Relaxed structures: ZnO/Mg0.25Zn0.75O on ZnO(0001)

Each layer is strained to the substrate's lattice, and an alloy is one quasirandom cell.

A superlattice of the two layers (Mg7O48Zn41), relaxed in r2SCAN:
96
Lattice="6.456 0 0 -3.228 5.5911 0 0 0 31.223" pbc="T T T"
O 3.231 1.87 0.626
O 1.618 4.666 0.632
O 0.001 1.87 0.656
O -1.611 4.663 0.654
Zn 1.623 0.94 1.278
Zn 4.837 0.934 1.281
Zn 0.009 3.737 1.283
Zn 3.225 3.728 1.28
O 1.616 0.934 3.256
O 4.842 0.934 3.257
O 0.002 3.73 3.259
O 3.229 3.729 3.257
Zn 0.001 1.865 3.885
Zn 3.229 1.865 3.886
Zn -1.613 4.661 3.885
Zn 1.616 4.661 3.886
O 0 1.863 5.863
O 3.228 1.863 5.865
O -1.614 4.658 5.863
O 1.614 4.658 5.865
Zn 1.614 0.931 6.495
Zn 4.842 0.931 6.495
Zn 0 3.726 6.494
Zn 3.228 3.726 6.495
O 1.612 0.928 8.476
O 4.841 0.928 8.476
O -0.002 3.724 8.476
O 3.226 3.725 8.476
Zn -0.002 1.861 9.111
Zn 3.226 1.861 9.109
Zn -1.616 4.655 9.111
Zn 1.612 4.656 9.111
O -0.005 1.861 11.095
O 3.224 1.86 11.091
O -1.618 4.654 11.095
O 1.609 4.654 11.094
Zn 1.61 0.928 11.726
Zn 4.837 0.927 11.728
Zn -0.004 3.723 11.734
Zn 3.223 3.722 11.729
O 1.611 0.929 13.705
O 4.834 0.928 13.708
O -0.004 3.725 13.717
O 3.221 3.721 13.711
Zn -0.005 1.853 14.341
Zn 3.222 1.858 14.349
Zn -1.624 4.659 14.339
Zn 1.613 4.659 14.347
O -0.006 1.873 16.315
O 3.221 1.86 16.329
O -1.609 4.652 16.315
O 1.595 4.65 16.326
Zn 1.594 0.922 16.943
Zn 4.85 0.927 16.944
Mg -0.011 3.722 16.931
Zn 3.226 3.738 16.939
O 1.619 0.935 18.919
O 4.834 0.923 18.921
O 0.019 3.734 18.89
O 3.217 3.719 18.917
Zn -0.009 1.869 19.534
Mg 3.235 1.865 19.509
Zn -1.614 4.645 19.518
Mg 1.623 4.66 19.522
O 0.001 1.863 21.515
O 3.232 1.859 21.469
O -1.61 4.649 21.499
O 1.62 4.653 21.481
Zn 1.629 0.926 22.116
Zn 4.832 0.92 22.127
Zn 0.012 3.735 22.138
Zn 3.227 3.714 22.128
O 1.608 0.939 24.092
O 4.852 0.937 24.1
O 0.005 3.717 24.113
O 3.228 3.723 24.101
Mg 0.003 1.858 24.703
Zn 3.229 1.851 24.727
Zn -1.61 4.668 24.71
Zn 1.615 4.669 24.727
O 0.001 1.889 26.66
O 3.228 1.869 26.705
O -1.603 4.664 26.688
O 1.602 4.663 26.705
Zn 1.592 0.938 27.312
Zn 4.865 0.944 27.315
Mg -0.006 3.731 27.306
Zn 3.234 3.748 27.312
O 1.624 0.946 29.288
O 4.835 0.934 29.291
O 0.02 3.745 29.263
O 3.22 3.729 29.291
Zn -0.006 1.878 29.9
Mg 3.236 1.875 29.886
Zn -1.611 4.658 29.896
Mg 1.624 4.671 29.895
